Relaxed structures: Mo(110) on TiO2-ended SrTiO3(001) (cubic perovskite structure)

The metal film is strained to fit the substrate, and the learned potential PET-MAD placed it. DFT then relaxed the substrate's upper half and the film's two nearest planes, with the rest of the film rigid.

The substrate's slab alone (36 O, 12 Sr and 12 Ti atoms), relaxed in r2SCAN+rVV10:
60
Lattice="7.7941 0 0 0 7.7941 0 0 0 29.7548" pbc="T T F"
O 1.948 1.948 5.5
O 5.845 1.948 5.5
O 1.948 5.846 5.5
O 5.845 5.846 5.5
Sr 0.001 0.001 5.688
Sr 3.899 0.001 5.688
Sr 0.001 3.898 5.688
Sr 3.899 3.898 5.688
O 1.95 0 7.447
O 5.847 0 7.447
O 0 1.949 7.447
Ti 1.95 1.949 7.401
O 3.897 1.949 7.447
Ti 5.847 1.949 7.401
O 1.95 3.897 7.447
O 5.847 3.897 7.447
O 0 5.846 7.447
Ti 1.95 5.846 7.401
O 3.897 5.846 7.447
Ti 5.847 5.846 7.401
Sr 0 0 9.417
Sr 3.897 0 9.417
O 1.948 1.948 9.417
O 5.846 1.948 9.417
Sr 0 3.897 9.417
Sr 3.897 3.897 9.417
O 1.948 5.846 9.417
O 5.846 5.846 9.417
Ti 5.849 1.948 11.331
Ti 1.956 1.955 11.332
Ti 5.835 5.845 11.332
Ti 1.941 5.85 11.331
O 5.993 -0.001 11.357
O 3.897 1.796 11.354
O 0 2.093 11.356
O 2.1 3.896 11.352
O 5.698 3.895 11.352
O 0.003 5.698 11.357
O 3.899 5.996 11.353
O 1.805 7.792 11.358
O 5.843 1.949 13.318
O 1.951 1.952 13.315
O 1.953 5.843 13.319
O 5.843 5.841 13.314
Sr 3.896 0 13.43
Sr 7.793 -0.001 13.418
Sr 0 3.895 13.429
Sr 3.897 3.897 13.448
O 5.835 0.019 15.246
O 0.02 1.939 15.24
Ti 5.8 1.903 15.153
Ti 1.897 1.992 15.153
O 3.917 1.957 15.242
O 1.935 3.876 15.249
O 5.86 3.918 15.249
O 3.878 5.838 15.243
Ti 5.897 5.802 15.153
Ti 1.994 5.888 15.153
O 7.774 5.855 15.239
O 1.959 7.776 15.245

The substrate's slab alone (36 O, 12 Sr and 12 Ti atoms), relaxed in r2SCAN+rVV10:
60
Lattice="7.7941 0 0 0 7.7941 0 0 0 29.7548" pbc="T T F"
O 1.948 1.948 5.5
O 5.845 1.948 5.5
O 1.948 5.846 5.5
O 5.845 5.846 5.5
Sr 0.001 0.001 5.688
Sr 3.899 0.001 5.688
Sr 0.001 3.898 5.688
Sr 3.899 3.898 5.688
O 1.95 0 7.447
O 5.847 0 7.447
O 0 1.949 7.447
Ti 1.95 1.949 7.401
O 3.897 1.949 7.447
Ti 5.847 1.949 7.401
O 1.95 3.897 7.447
O 5.847 3.897 7.447
O 0 5.846 7.447
Ti 1.95 5.846 7.401
O 3.897 5.846 7.447
Ti 5.847 5.846 7.401
Sr 0 0 9.417
Sr 3.897 0 9.417
O 1.948 1.948 9.417
O 5.846 1.948 9.417
Sr 0 3.897 9.417
Sr 3.897 3.897 9.417
O 1.948 5.846 9.417
O 5.846 5.846 9.417
Ti 1.964 1.936 11.333
Ti 5.861 1.936 11.333
Ti 1.964 5.833 11.333
Ti 5.861 5.833 11.333
O 1.939 0.006 11.353
O 5.836 0.006 11.353
O 3.89 1.956 11.353
O 7.787 1.956 11.353
O 1.939 3.903 11.353
O 5.836 3.903 11.353
O 3.89 5.854 11.353
O 7.787 5.854 11.353
O 1.936 1.96 13.315
O 5.833 1.96 13.315
O 1.936 5.858 13.315
O 5.833 5.858 13.315
Sr 0.018 3.88 13.422
Sr 3.915 3.88 13.422
Sr 0.018 7.777 13.422
Sr 3.915 7.777 13.422
O 1.911 0.041 15.244
O 5.808 0.041 15.244
Ti 1.997 1.9 15.153
Ti 5.894 1.9 15.153
O 3.856 1.986 15.244
O 7.753 1.986 15.244
O 1.911 3.938 15.244
O 5.808 3.938 15.244
Ti 1.997 5.797 15.153
Ti 5.894 5.797 15.153
O 3.856 5.883 15.244
O 7.753 5.883 15.244

The strained film alone (36 Mo atoms), relaxed in r2SCAN+rVV10:
36
Lattice="7.7941 0 0 0 7.7941 0 0 0 29.7548" pbc="T T F"
Mo 4.217 0.133 17.478
Mo 6.815 0.999 17.478
Mo 1.619 1.865 17.478
Mo 4.217 2.731 17.478
Mo 6.815 3.597 17.478
Mo 1.619 4.463 17.478
Mo 4.217 5.329 17.478
Mo 6.815 6.195 17.478
Mo 1.619 7.061 17.478
Mo 0.32 0.132 19.666
Mo 2.918 0.998 19.666
Mo 5.516 1.864 19.666
Mo 0.32 2.73 19.666
Mo 2.918 3.596 19.666
Mo 5.516 4.462 19.666
Mo 0.32 5.328 19.666
Mo 2.918 6.194 19.666
Mo 5.516 7.061 19.666
Mo 4.216 0.129 21.938
Mo 6.814 0.995 21.938
Mo 1.618 1.861 21.938
Mo 4.216 2.727 21.938
Mo 6.814 3.593 21.938
Mo 1.618 4.459 21.938
Mo 4.216 5.325 21.938
Mo 6.814 6.191 21.938
Mo 1.618 7.057 21.938
Mo 0.319 0.129 24.161
Mo 2.917 0.995 24.161
Mo 5.515 1.861 24.161
Mo 0.319 2.727 24.161
Mo 2.917 3.593 24.161
Mo 5.515 4.459 24.161
Mo 0.319 5.325 24.161
Mo 2.917 6.191 24.161
Mo 5.515 7.057 24.161
